Relaxed structures from a DFT study of an adlayer of CH3 on Co/Si-terminated CoSi2(110)

They can include metastable forms and reference structures, such as a clean host or a free molecule. Learned potentials proposed many of the starting structures, and made any amorphous part.

A slab (C16Co30H48Si60), relaxed in rev-vdW-DF2 with the first 54 atoms held:
154
Lattice="11.3475 0 0 -3.7825 10.6985 0 0 0 22.5" pbc="T T F"
Co 0 0 6
Si 6.935 0.446 6
Si 9.456 1.337 6
Co 5.043 1.783 6
Si 0.63 2.229 6
Si 3.152 3.12 6
Co -1.261 3.566 6
Si 5.674 4.012 6
Si 8.195 4.904 6
Co 3.783 5.349 6
Si -0.63 5.795 6
Si 1.891 6.687 6
Co -2.522 7.132 6
Si 4.413 7.578 6
Si 6.935 8.47 6
Co 2.522 8.915 6
Si -1.891 9.361 6
Si 0.63 10.253 6
Si 1.261 0.446 7.891
Co 8.195 0.892 7.891
Si 3.783 1.337 7.891
Si 6.304 2.229 7.891
Co 1.891 2.675 7.891
Si 8.826 3.12 7.891
Si 0 4.012 7.891
Co 6.935 4.458 7.891
Si 2.522 4.904 7.891
Si 5.043 5.795 7.891
Co 0.63 6.241 7.891
Si 7.565 6.687 7.891
Si -1.261 7.578 7.891
Co 5.674 8.024 7.891
Si 1.261 8.47 7.891
Si 3.782 9.361 7.891
Co -0.63 9.807 7.891
Si 6.304 10.253 7.891
Co 0 0 9.783
Si 6.935 0.446 9.783
Si 9.456 1.337 9.783
Co 5.043 1.783 9.783
Si 0.63 2.229 9.783
Si 3.152 3.12 9.783
Co -1.261 3.566 9.783
Si 5.674 4.012 9.783
Si 8.195 4.904 9.783
Co 3.783 5.349 9.783
Si -0.63 5.795 9.783
Si 1.891 6.687 9.783
Co -2.522 7.132 9.783
Si 4.413 7.578 9.783
Si 6.935 8.47 9.783
Co 2.522 8.915 9.783
Si -1.891 9.361 9.783
Si 0.63 10.253 9.783
Si 3.757 1.362 11.635
Si 6.324 2.251 11.607
Co 6.935 4.462 11.618
Si 5.039 5.811 11.629
Co 0.644 6.227 11.616
Si 1.227 8.465 11.604
Si 6.282 10.214 11.592
Si 1.221 0.482 11.713
Si 8.898 3.131 11.684
Si 0.021 3.951 11.696
Si 2.534 4.873 11.659
Si 7.549 6.71 11.656
Si -1.309 7.556 11.672
Si 3.77 9.349 11.659
Co -0.686 9.774 11.732
Co 8.261 0.937 11.784
Co 5.66 8.024 11.867
Co 1.88 2.667 12.014
Si 6.768 0.44 13.264
Si 5.529 3.915 13.294
Si 8.276 4.943 13.311
Si -0.686 5.738 13.314
Si 2.039 6.83 13.278
Si 0.718 10.301 13.279
Co 7.466 10.619 13.403
Co 3.803 5.392 13.476
Co 5.047 1.76 13.595
Si 7.047 8.399 13.576
Co 2.443 8.998 13.626
Si -2.007 9.333 13.607
Si 9.565 1.389 13.727
Co -1.191 3.641 13.699
Co 8.779 7.034 13.693
Si 3.221 3.162 13.85
Si 4.333 7.636 13.755
Si 0.542 2.142 13.867
H 7.493 2.887 14.301
H 0.092 7.799 14.309
H 2.655 0.791 14.369
H 4.787 9.978 14.402
C 8.158 3.684 14.643
C -0.574 7.001 14.646
C 3.703 0.726 14.681
H 1.295 4.963 14.708
H 6.386 5.769 14.716
C 3.751 10.1 14.711
C 5.652 4.974 14.831
C 1.974 5.804 14.828
H 7.455 0.504 14.943
H 9.12 3.148 14.924
H -1.522 7.537 14.927
H 0.063 10.339 14.966
H 2.952 5.373 15.129
H 4.71 5.492 15.107
H 7.079 10.474 15.122
C 6.799 9.383 15.187
C 5.786 1.912 15.564
H -0.301 6.621 15.634
C 1.724 8.803 15.612
C -1.679 9.444 15.581
H 5.799 9.396 15.586
H 3.819 1.074 15.705
C 9.172 1.297 15.713
H 7.902 4.011 15.655
C -0.745 4.285 15.675
H 5.853 4.372 15.726
H 1.726 6.405 15.711
C 8.116 6.646 15.693
C 4.619 7.504 15.721
H 3.59 9.79 15.739
C 0.857 1.753 15.762
H 6.728 2.41 15.767
C 3.072 3.408 15.827
H 0.813 8.25 15.829
H -1.434 5.105 15.885
H 7.873 5.612 15.92
H -0.664 9.23 15.922
H 5.841 0.913 16.02
H 1.859 1.413 15.983
H 8.203 1.675 16.04
H 0.259 4.594 15.968
H 5.591 7.101 16
H 7.267 7.235 16.038
H 7.456 9.021 15.971
H -1.979 10.399 16.003
H 0.182 0.971 16.11
H 5.043 2.468 16.134
H 2.123 3.836 16.144
H 3.861 6.823 16.13
H -2.285 8.686 16.074
H 1.61 9.798 16.07
H 9.284 0.319 16.18
H 9.908 1.938 16.193
H 3.86 4.096 16.151
H 2.515 8.3 16.173
H 4.502 8.433 16.284
H 3.207 2.508 16.43
H 0.676 2.622 16.394
H -1.028 3.485 16.366
H -2.401 6.891 16.372

A slab (C17Co30H51Si60), relaxed in rev-vdW-DF2 with the first 54 atoms held:
158
Lattice="11.3475 0 0 -3.7825 10.6985 0 0 0 22.5" pbc="T T F"
Co 0 0 6
Si 6.935 0.446 6
Si 9.456 1.337 6
Co 5.043 1.783 6
Si 0.63 2.229 6
Si 3.152 3.12 6
Co -1.261 3.566 6
Si 5.674 4.012 6
Si 8.195 4.904 6
Co 3.783 5.349 6
Si -0.63 5.795 6
Si 1.891 6.687 6
Co -2.522 7.132 6
Si 4.413 7.578 6
Si 6.935 8.47 6
Co 2.522 8.915 6
Si -1.891 9.361 6
Si 0.63 10.253 6
Si 1.261 0.446 7.891
Co 8.195 0.892 7.891
Si 3.783 1.337 7.891
Si 6.304 2.229 7.891
Co 1.891 2.675 7.891
Si 8.826 3.12 7.891
Si 0 4.012 7.891
Co 6.935 4.458 7.891
Si 2.522 4.904 7.891
Si 5.043 5.795 7.891
Co 0.63 6.241 7.891
Si 7.565 6.687 7.891
Si -1.261 7.578 7.891
Co 5.674 8.024 7.891
Si 1.261 8.47 7.891
Si 3.782 9.361 7.891
Co -0.63 9.807 7.891
Si 6.304 10.253 7.891
Co 0 0 9.783
Si 6.935 0.446 9.783
Si 9.456 1.337 9.783
Co 5.043 1.783 9.783
Si 0.63 2.229 9.783
Si 3.152 3.12 9.783
Co -1.261 3.566 9.783
Si 5.674 4.012 9.783
Si 8.195 4.904 9.783
Co 3.783 5.349 9.783
Si -0.63 5.795 9.783
Si 1.891 6.687 9.783
Co -2.522 7.132 9.783
Si 4.413 7.578 9.783
Si 6.935 8.47 9.783
Co 2.522 8.915 9.783
Si -1.891 9.361 9.783
Si 0.63 10.253 9.783
Si -1.234 7.576 11.541
Si 8.788 3.121 11.589
Si 0.024 4.032 11.589
Si 5.028 5.871 11.64
Si 7.556 6.681 11.638
Si 1.243 8.431 11.585
Co -0.585 9.838 11.576
Si 6.32 10.252 11.623
Co 8.195 0.822 11.744
Si 3.808 1.411 11.661
Si 6.336 2.18 11.684
Co 1.916 2.663 11.73
Co 6.926 4.463 11.737
Si 2.521 4.914 11.69
Si 3.746 9.309 11.721
Si 1.26 0.354 11.792
Co 0.61 6.245 11.847
Co 5.725 8.078 11.912
Si 0.85 10.4 13.211
Si 9.589 1.405 13.328
Si 5.48 3.965 13.278
Si 0.534 2.209 13.366
Co -1.296 3.671 13.369
Co -2.506 7.322 13.366
H -1.64 8.755 13.416
Co 3.821 5.382 13.539
Si 2.007 6.674 13.524
Co 2.369 8.852 13.488
Si 3.15 3.188 13.644
Si 8.282 5.108 13.573
Si 7.08 8.736 13.57
Si 6.909 0.358 13.692
Co 5.109 1.89 13.674
Si -0.75 5.936 13.705
Si 4.321 7.665 13.784
Co 0.011 0.157 14.005
H 2.697 0.64 14.319
H -0.137 8.717 14.33
H 5.073 9.736 14.305
H 6.114 6.181 14.426
H 7.777 2.472 14.548
C -1.214 8.691 14.487
H 1.079 4.197 14.566
C 3.751 0.468 14.664
C 8.852 2.393 14.71
C 0.314 3.452 14.715
C 5.463 5.353 14.708
H 9.15 3.479 14.781
H -0.613 4.139 14.776
H 6.203 4.546 14.897
C 5.939 10.086 14.887
H 4.049 1.481 15.018
H 8.445 7.011 15.09
C 2.302 5.866 15.238
C 7.627 7.763 15.158
H -1.382 7.904 15.206
Si -2.153 10.122 15.241
H 9.337 0.237 15.441
H 3.219 5.254 15.365
C 1.692 8.72 15.432
C 7.146 0.245 15.623
C 5.653 2.542 15.636
C 2.736 2.928 15.582
C 8.025 4.877 15.601
H 1.496 5.251 15.601
H 6.838 7.155 15.569
H 0.913 7.986 15.588
H 0.092 10.607 15.592
H 2.147 2.023 15.708
H 9.075 2.112 15.745
H 0.294 3.085 15.741
H 5.078 5.445 15.727
C -0.569 6.102 15.732
H 6.136 9.369 15.687
C 4.586 7.721 15.776
H 1.296 9.642 15.846
H 6.713 2.546 15.861
H 7.483 3.98 15.887
H 2.393 6.696 15.929
H 3.795 9.994 15.899
H 6.147 0.265 16.048
H 10.594 1.502 16.024
H 5.239 3.487 15.987
H 9.016 4.75 16.042
H 7.93 8.462 15.957
C 0.065 0.801 16.141
H 7.711 1.021 16.135
H 2.189 3.723 16.077
H 0.207 6.781 16.08
H 2.509 8.454 16.098
H 3.645 2.811 16.163
H 7.546 5.686 16.153
H -1.508 6.477 16.16
H 3.999 6.937 16.248
H 5.586 7.582 16.173
H 4.253 8.655 16.218
H 5.242 1.782 16.314
H -0.377 5.158 16.26
H 0.873 1.344 16.646
H 11.072 0.01 16.825
H -0.706 9.282 17.12
C -1.576 9.953 17.069
H 2.476 0.215 17.532
H -2.374 9.515 17.689

A slab (C17Co30H51Si60), relaxed in rev-vdW-DF2 with the first 54 atoms held:
158
Lattice="11.3475 0 0 -3.7825 10.6985 0 0 0 22.5" pbc="T T F"
Co 0 0 6
Si 6.935 0.446 6
Si 9.456 1.337 6
Co 5.043 1.783 6
Si 0.63 2.229 6
Si 3.152 3.12 6
Co -1.261 3.566 6
Si 5.674 4.012 6
Si 8.195 4.904 6
Co 3.783 5.349 6
Si -0.63 5.795 6
Si 1.891 6.687 6
Co -2.522 7.132 6
Si 4.413 7.578 6
Si 6.935 8.47 6
Co 2.522 8.915 6
Si -1.891 9.361 6
Si 0.63 10.253 6
Si 1.261 0.446 7.891
Co 8.195 0.892 7.891
Si 3.783 1.337 7.891
Si 6.304 2.229 7.891
Co 1.891 2.675 7.891
Si 8.826 3.12 7.891
Si 0 4.012 7.891
Co 6.935 4.458 7.891
Si 2.522 4.904 7.891
Si 5.043 5.795 7.891
Co 0.63 6.241 7.891
Si 7.565 6.687 7.891
Si -1.261 7.578 7.891
Co 5.674 8.024 7.891
Si 1.261 8.47 7.891
Si 3.782 9.361 7.891
Co -0.63 9.807 7.891
Si 6.304 10.253 7.891
Co 0 0 9.783
Si 6.935 0.446 9.783
Si 9.456 1.337 9.783
Co 5.043 1.783 9.783
Si 0.63 2.229 9.783
Si 3.152 3.12 9.783
Co -1.261 3.566 9.783
Si 5.674 4.012 9.783
Si 8.195 4.904 9.783
Co 3.783 5.349 9.783
Si -0.63 5.795 9.783
Si 1.891 6.687 9.783
Co -2.522 7.132 9.783
Si 4.413 7.578 9.783
Si 6.935 8.47 9.783
Co 2.522 8.915 9.783
Si -1.891 9.361 9.783
Si 0.63 10.253 9.783
Si 5.066 5.878 11.533
Si -1.222 7.595 11.546
Si 1.336 0.424 11.566
Co 8.169 0.92 11.621
Si 8.822 3.187 11.602
Si 7.553 6.735 11.611
Si 3.835 1.306 11.68
Si 6.292 2.269 11.675
Si -0.011 3.962 11.742
Si 2.577 4.864 11.7
Co 0.68 6.203 11.684
Co 5.771 8.154 11.714
Si 1.323 8.428 11.727
Si 3.771 9.299 11.692
Si 6.348 10.348 11.706
Co 6.95 4.473 11.815
Co -0.595 9.765 11.775
Co 1.808 2.599 12.025
Si 9.577 1.613 13.238
Si 6.851 0.325 13.331
Si -0.732 5.843 13.346
Co 0.115 0.535 13.427
Si 3.446 3.246 13.357
Si 8.296 5.179 13.431
Co -2.54 7.418 13.373
Co 4.062 5.366 13.479
Si 1.936 6.558 13.518
Si 0.704 10.216 13.509
Co 5.181 1.711 13.661
H 5.444 7.733 13.662
Si 7.117 9.021 13.742
Si 5.897 3.834 13.788
H 5.627 5.989 13.796
Si -1.975 9.72 13.767
Co -1.271 3.766 13.876
Co 2.455 8.844 13.912
H 5.092 10.159 14.248
H 7.564 2.331 14.306
Si 0.656 2.513 14.316
H 2.598 0.894 14.43
C 5.231 6.899 14.367
H 0.092 7.861 14.523
C 8.607 2.357 14.642
C -0.766 7.186 14.63
H -1.593 7.971 14.6
C 3.645 0.715 14.732
C 4.082 10.228 14.667
H 3.986 1.804 14.822
H 8.684 3.484 14.815
H 3.916 9.095 14.831
C 8.083 6.171 15.033
Si 3.558 7.184 14.997
H 8.091 7.296 14.96
C 3.43 3.967 15.105
H 0.842 4.924 15.07
H 5.856 6.881 15.243
H 3.91 4.977 15.25
C 1.388 5.853 15.274
C 10.831 0.807 15.379
H 9.903 0.255 15.473
H 2.445 4.078 15.486
H 7.144 6.026 15.528
H 8.712 1.945 15.646
C 5.91 1.428 15.653
C 6.214 4.189 15.714
H 8.875 5.92 15.732
H -0.916 6.876 15.667
C 6.63 8.811 15.687
H 4.066 10.637 15.681
H 3.716 0.444 15.785
H 5.93 0.362 15.84
H 10.572 1.781 15.794
H 4.012 3.348 15.785
H 0.742 6.511 15.834
C -1.725 9.563 15.755
C 1.706 8.961 15.882
H 5.571 8.968 15.894
H 0.226 0.37 16.037
H 6.859 1.855 15.962
H 7.259 4.101 16.024
C -1.14 4.17 15.976
H 5.848 5.174 16.017
H 2.17 5.601 15.985
H 6.895 7.846 16.124
H -0.727 9.246 16.056
H 0.948 9.718 16.071
C 1.394 2.541 16.205
H -2.411 8.811 16.158
H 5.141 1.832 16.326
H 2.408 2.138 16.259
H 5.666 3.49 16.334
H -0.586 5.059 16.283
H 1.29 8.031 16.275
H 7.167 9.532 16.29
H -1.933 10.512 16.26
H 9.188 4.267 16.374
H -0.713 3.329 16.526
H 2.553 9.233 16.53
H 1.391 3.532 16.674
H 0.78 1.921 16.862
C 3.747 6.979 16.884
H 4.202 6.004 17.118
H 4.441 7.754 17.246
H 2.814 7.07 17.449

A slab (C17Co30H51Si60), relaxed in rev-vdW-DF2 with the first 54 atoms held:
158
Lattice="11.3475 0 0 -3.7825 10.6985 0 0 0 22.5" pbc="T T F"
Co 0 0 6
Si 6.935 0.446 6
Si 9.456 1.337 6
Co 5.043 1.783 6
Si 0.63 2.229 6
Si 3.152 3.12 6
Co -1.261 3.566 6
Si 5.674 4.012 6
Si 8.195 4.904 6
Co 3.783 5.349 6
Si -0.63 5.795 6
Si 1.891 6.687 6
Co -2.522 7.132 6
Si 4.413 7.578 6
Si 6.935 8.47 6
Co 2.522 8.915 6
Si -1.891 9.361 6
Si 0.63 10.253 6
Si 1.261 0.446 7.891
Co 8.195 0.892 7.891
Si 3.783 1.337 7.891
Si 6.304 2.229 7.891
Co 1.891 2.675 7.891
Si 8.826 3.12 7.891
Si 0 4.012 7.891
Co 6.935 4.458 7.891
Si 2.522 4.904 7.891
Si 5.043 5.795 7.891
Co 0.63 6.241 7.891
Si 7.565 6.687 7.891
Si -1.261 7.578 7.891
Co 5.674 8.024 7.891
Si 1.261 8.47 7.891
Si 3.782 9.361 7.891
Co -0.63 9.807 7.891
Si 6.304 10.253 7.891
Co 0 0 9.783
Si 6.935 0.446 9.783
Si 9.456 1.337 9.783
Co 5.043 1.783 9.783
Si 0.63 2.229 9.783
Si 3.152 3.12 9.783
Co -1.261 3.566 9.783
Si 5.674 4.012 9.783
Si 8.195 4.904 9.783
Co 3.783 5.349 9.783
Si -0.63 5.795 9.783
Si 1.891 6.687 9.783
Co -2.522 7.132 9.783
Si 4.413 7.578 9.783
Si 6.935 8.47 9.783
Co 2.522 8.915 9.783
Si -1.891 9.361 9.783
Si 0.63 10.253 9.783
Si 8.883 3.066 11.606
Si 0.073 4.04 11.57
Si 5.12 5.777 11.553
Co 0.646 6.27 11.604
Si -1.252 7.58 11.622
Si 6.258 10.18 11.615
Si 1.194 0.506 11.71
Si 3.831 1.369 11.673
Si 6.306 2.2 11.726
Co 6.986 4.43 11.658
Si 2.548 4.936 11.656
Si 7.535 6.779 11.674
Si 1.224 8.482 11.655
Co -0.665 9.864 11.67
Co 8.217 0.884 11.819
Si 3.665 9.351 11.82
Co 1.952 2.683 11.858
Co 5.555 7.978 12.103
Si 8.524 5.033 13.054
Si -2.06 9.34 13.332
Co -1.103 3.775 13.412
Co 3.95 5.539 13.354
Si 1.922 6.68 13.449
Si 0.626 10.392 13.446
Si 9.623 1.586 13.492
Si 3.35 3.393 13.485
Si 5.764 3.972 13.509
Co -2.422 7.085 13.539
Co 7.401 10.609 13.547
Si 6.885 0.399 13.639
Co 5.071 1.836 13.724
Si 0.66 2.138 13.66
Si 7.041 8.396 13.72
Co 2.225 8.904 13.655
Si 4.153 7.711 13.976
H 0.657 4.773 14.329
H -0.259 6.261 14.52
H 2.4 0.552 14.63
C 0.73 5.826 14.665
H -0.162 8.532 14.695
C 3.475 0.582 14.863
H 6.318 5.813 14.896
C -1.239 8.499 14.851
H 3.669 1.678 14.999
C 9.234 2.689 15.046
H 4.842 10.058 15.028
H 9.658 3.75 15.116
C 6.358 4.753 15.127
H 3.65 5.375 15.149
H -1.427 7.418 15.088
H 8.158 2.82 15.156
C 3.225 4.32 15.174
C 7.797 0.031 15.274
H 8.166 6.611 15.323
H 7.387 4.509 15.43
C 7.537 7.536 15.389
C 0.928 2.453 15.566
H 2.239 4.444 15.6
C 1.662 8.741 15.64
C 7.095 10.407 15.58
C 5.73 1.99 15.679
H 0.979 5.854 15.736
H 8.205 0.905 15.778
H -1.507 9.01 15.787
H 3.666 0.162 15.857
H 1.964 2.327 15.89
H 6.717 2.391 15.902
H 0.595 3.455 15.863
H 3.866 3.813 15.904
H 6.665 7.205 15.947
C 4.41 7.478 15.891
H 1.159 7.813 15.933
H 10.369 0.583 15.991
H 9.648 2.231 15.952
H 5.707 4.552 15.984
H 8.073 8.251 16.012
H 1.039 9.561 16.013
H 6.524 9.557 15.967
H 3.357 10.247 15.994
H -3.247 10.352 16.029
H 5.68 0.982 16.111
H 0.334 1.736 16.134
H 5.091 6.66 16.136
H 5.01 2.602 16.242
H 2.578 8.781 16.225
H 3.432 7.174 16.284
H 4.728 8.378 16.437
H -1.831 5.355 16.66
H -0.473 4.946 17.73
C -1.419 5.51 17.67
H 7.813 2.92 17.846
H -1.176 6.58 17.77
H 6.607 5.713 17.928
H 9.283 2.514 18.765
C 8.357 3.111 18.785
C 7.123 5.924 18.877
H 7.306 7.009 18.925
Si 8.725 4.944 19.007
H 7.733 2.73 19.608
H 6.432 5.665 19.695
C -1.834 5.234 20.69
H -0.894 4.671 20.793
H -1.603 6.3 20.844
H 8.844 4.917 21.505

A slab (C17Co30H51Si60), relaxed in rev-vdW-DF2 with the first 54 atoms held:
158
Lattice="11.3475 0 0 -3.7825 10.6985 0 0 0 22.5" pbc="T T F"
Co 0 0 6
Si 6.935 0.446 6
Si 9.456 1.337 6
Co 5.043 1.783 6
Si 0.63 2.229 6
Si 3.152 3.12 6
Co -1.261 3.566 6
Si 5.674 4.012 6
Si 8.195 4.904 6
Co 3.783 5.349 6
Si -0.63 5.795 6
Si 1.891 6.687 6
Co -2.522 7.132 6
Si 4.413 7.578 6
Si 6.935 8.47 6
Co 2.522 8.915 6
Si -1.891 9.361 6
Si 0.63 10.253 6
Si 1.261 0.446 7.891
Co 8.195 0.892 7.891
Si 3.783 1.337 7.891
Si 6.304 2.229 7.891
Co 1.891 2.675 7.891
Si 8.826 3.12 7.891
Si 0 4.012 7.891
Co 6.935 4.458 7.891
Si 2.522 4.904 7.891
Si 5.043 5.795 7.891
Co 0.63 6.241 7.891
Si 7.565 6.687 7.891
Si -1.261 7.578 7.891
Co 5.674 8.024 7.891
Si 1.261 8.47 7.891
Si 3.782 9.361 7.891
Co -0.63 9.807 7.891
Si 6.304 10.253 7.891
Co 0 0 9.783
Si 6.935 0.446 9.783
Si 9.456 1.337 9.783
Co 5.043 1.783 9.783
Si 0.63 2.229 9.783
Si 3.152 3.12 9.783
Co -1.261 3.566 9.783
Si 5.674 4.012 9.783
Si 8.195 4.904 9.783
Co 3.783 5.349 9.783
Si -0.63 5.795 9.783
Si 1.891 6.687 9.783
Co -2.522 7.132 9.783
Si 4.413 7.578 9.783
Si 6.935 8.47 9.783
Co 2.522 8.915 9.783
Si -1.891 9.361 9.783
Si 0.63 10.253 9.783
Si 6.348 2.221 11.627
Si 8.838 3.13 11.628
Si 0.03 3.987 11.623
Si 5.109 5.818 11.553
Si -1.211 7.619 11.56
Si 3.809 9.352 11.61
Si 1.282 0.465 11.674
Co 8.246 0.88 11.693
Si 3.834 1.382 11.667
Co 6.937 4.467 11.716
Si 2.515 4.966 11.718
Co 0.568 6.209 11.674
Si 7.585 6.729 11.695
Si 1.282 8.415 11.689
Co -0.597 9.858 11.678
Si 6.361 10.203 11.724
Co 1.969 2.691 11.763
Co 5.589 7.991 12.134
Si 8.432 4.879 13.346
Si 0.875 10.28 13.339
Si 6.931 0.375 13.448
Si 9.63 1.346 13.377
Si 0.608 2.161 13.436
Co 3.918 5.86 13.424
Co -2.282 7.034 13.427
Si -1.873 9.338 13.42
Co 5.11 1.888 13.524
Co -1.167 3.511 13.468
Si 5.555 4.131 13.456
Si 1.776 6.652 13.537
Si 3.232 3.395 13.566
Co 2.679 8.771 13.555
Si 7.218 8.339 13.667
Co -3.628 10.628 13.826
Si 4.606 7.828 14.331
H 0.132 8.416 14.509
H -0.993 7.147 14.633
C -0.936 8.289 14.71
C 5.271 5.308 14.841
C 4.007 0.416 14.917
H 2.92 0.469 14.863
C 9.572 0.418 15.022
H 0.428 5.116 14.996
C 6.803 1.424 15.062
H 4.296 1.497 15.096
H 6.076 2.3 15.081
C 8.802 4.187 15.132
H 6.15 5.894 15.081
H 6.518 10.249 15.086
H 4.852 10.557 15.131
H 9.697 3.465 15.213
C 1.093 5.973 15.19
H 8.615 6.673 15.202
H 7.755 1.914 15.26
C 7.796 7.432 15.307
C 2.632 3.264 15.396
H 1.628 3.672 15.531
H 7.971 3.636 15.582
C 2.29 8.735 15.593
H 2.59 2.22 15.724
C 0.91 0.02 15.805
H 4.782 4.973 15.765
H 9.088 5.001 15.808
H 1.943 5.659 15.809
H 0.55 6.728 15.766
H -1.155 8.503 15.764
H 1.216 8.783 15.802
H 0.555 10.619 15.84
H 6.525 0.801 15.923
H 9.768 1.045 15.904
H 7.047 6.871 15.861
H 8.204 8.206 15.967
H 0.794 1.063 16.133
H 3.319 3.798 16.072
H 2.647 7.845 16.125
H 2.743 9.609 16.078
H -1.861 10.395 16.054
C 5.083 8.167 16.183
H 6.082 8.579 16.33
H -3.549 10.115 16.429
H 4.381 8.877 16.625
H 5.014 7.229 16.756
H -0.143 3.402 16.999
H -1.066 6.432 17.336
H 6.579 4.321 17.512
H 5.396 3.013 17.818
H 9.784 2.899 17.95
C -0.514 3.229 18.022
H 1.811 5.573 18.123
H 7.129 2.754 18.189
C 6.315 3.491 18.18
H 8.878 5.883 18.287
C -1.407 6.169 18.35
H 0.071 2.4 18.45
H -1.343 7.079 18.967
Si -0.358 4.782 19.079
C 1.445 5.322 19.131
H 6.154 3.872 19.195
H 2.088 4.524 19.533
H 1.578 6.212 19.766
H 9.327 4.085 20.809
C -0.967 4.404 20.819
H -0.379 3.597 21.282
H -0.892 5.288 21.47

A slab (C18Co30H54Si60), relaxed in rev-vdW-DF2 with the first 54 atoms held:
162
Lattice="11.3475 0 0 -3.7825 10.6985 0 0 0 22.5" pbc="T T F"
Co 0 0 6
Si 6.935 0.446 6
Si 9.456 1.337 6
Co 5.043 1.783 6
Si 0.63 2.229 6
Si 3.152 3.12 6
Co -1.261 3.566 6
Si 5.674 4.012 6
Si 8.195 4.904 6
Co 3.783 5.349 6
Si -0.63 5.795 6
Si 1.891 6.687 6
Co -2.522 7.132 6
Si 4.413 7.578 6
Si 6.935 8.47 6
Co 2.522 8.915 6
Si -1.891 9.361 6
Si 0.63 10.253 6
Si 1.261 0.446 7.891
Co 8.195 0.892 7.891
Si 3.783 1.337 7.891
Si 6.304 2.229 7.891
Co 1.891 2.675 7.891
Si 8.826 3.12 7.891
Si 0 4.012 7.891
Co 6.935 4.458 7.891
Si 2.522 4.904 7.891
Si 5.043 5.795 7.891
Co 0.63 6.241 7.891
Si 7.565 6.687 7.891
Si -1.261 7.578 7.891
Co 5.674 8.024 7.891
Si 1.261 8.47 7.891
Si 3.782 9.361 7.891
Co -0.63 9.807 7.891
Si 6.304 10.253 7.891
Co 0 0 9.783
Si 6.935 0.446 9.783
Si 9.456 1.337 9.783
Co 5.043 1.783 9.783
Si 0.63 2.229 9.783
Si 3.152 3.12 9.783
Co -1.261 3.566 9.783
Si 5.674 4.012 9.783
Si 8.195 4.904 9.783
Co 3.783 5.349 9.783
Si -0.63 5.795 9.783
Si 1.891 6.687 9.783
Co -2.522 7.132 9.783
Si 4.413 7.578 9.783
Si 6.935 8.47 9.783
Co 2.522 8.915 9.783
Si -1.891 9.361 9.783
Si 0.63 10.253 9.783
Si 8.731 2.972 11.533
Si -1.13 7.586 11.511
Si 1.24 0.469 11.638
Si 3.777 1.305 11.638
Si 0.113 4.078 11.557
Si 7.482 6.711 11.553
Co 8.182 0.804 11.691
Si 6.212 2.275 11.674
Co 1.919 2.687 11.656
Co 6.937 4.439 11.74
Si 2.567 4.952 11.683
Si 5.032 5.743 11.732
Si 3.745 9.303 11.674
Co -0.614 9.812 11.691
Si 6.324 10.223 11.74
Co 5.653 8.002 11.79
Si 1.324 8.562 11.831
Co 0.707 6.33 11.928
H 9.205 5.25 12.687
Si 6.68 0.501 13.217
Co -1.244 3.574 13.248
C 8.211 4.854 13.165
Si -2.08 9.198 13.171
Si 0.464 2.187 13.32
Co -2.338 6.993 13.254
Si 3.271 3.227 13.384
Si 4.265 7.597 13.499
Si 9.455 1.347 13.562
Co 4.898 1.693 13.588
Si 5.655 3.947 13.646
Si 7.075 8.322 13.648
Co 3.755 5.467 13.702
Co 7.567 10.612 13.709
Si -0.352 5.571 13.751
Si 0.417 10.189 13.769
H 8.526 4.051 13.926
H 7.854 5.606 13.909
Si 1.852 6.928 13.899
Co 2.483 9.164 13.948
H 5.346 9.553 14.443
H 2.447 1.524 14.678
C 1.361 1.462 14.817
H 1.354 4.02 14.778
C 4.48 8.959 14.775
H 3.755 9.852 14.82
H 1.237 0.355 14.934
C 2.45 4 14.897
H -2.049 7.147 15.036
H 7.516 1.777 15.128
H 2.7 5.066 15.111
C -1.444 6.207 15.207
H -1.789 9.48 15.226
C 8.569 1.504 15.266
H 7.454 3.455 15.348
C 6.575 4.094 15.329
C -0.687 9.547 15.286
H 9.222 5.412 15.532
C 4.519 6.05 15.534
C 7.16 7.73 15.495
H -0.346 8.537 15.509
C 4.654 1.779 15.613
H 6.92 5.103 15.553
H 5.564 6.301 15.565
H 7.331 6.657 15.594
H 8.586 0.578 15.848
H 1.047 1.878 15.782
H 2.726 3.502 15.834
C 1.401 6.635 15.805
H 4.564 8.674 15.824
C 7.055 10.51 15.772
H 9.055 2.275 15.885
H 8.045 8.218 15.922
H 5.632 1.518 16.042
H 4.406 2.777 15.983
H 3.987 6.855 16.046
C 2.148 9.477 16.001
H 10.718 0.845 16.109
H 3.913 1.103 16.056
H 4.385 5.142 16.135
H 0.966 5.666 16.067
H -0.853 6.501 16.076
H 6.32 7.997 16.138
H 6.177 9.951 16.088
H 5.934 3.792 16.16
H 0.756 7.426 16.189
H -0.531 10.188 16.165
H -3.431 10.1 16.322
H 2.594 10.445 16.273
H 2.341 6.722 16.354
H 1.15 9.454 16.426
H 2.731 8.698 16.506
H -0.805 3.705 16.708
H 8.159 5.656 17.719
H 7.609 2.663 17.826
C -0.491 3.613 17.761
H -0.075 2.602 17.899
H 0.328 4.333 17.927
C 8.682 5.612 18.687
H -1.907 6.41 18.698
C 8.122 2.594 18.798
H 8.547 1.582 18.88
Si 9.449 3.916 18.983
H 7.943 5.846 19.47
H 7.357 2.7 19.584
C -1.183 3.849 20.722
H -0.724 2.87 20.927
H -0.408 4.617 20.864
H 9.385 4.017 21.481
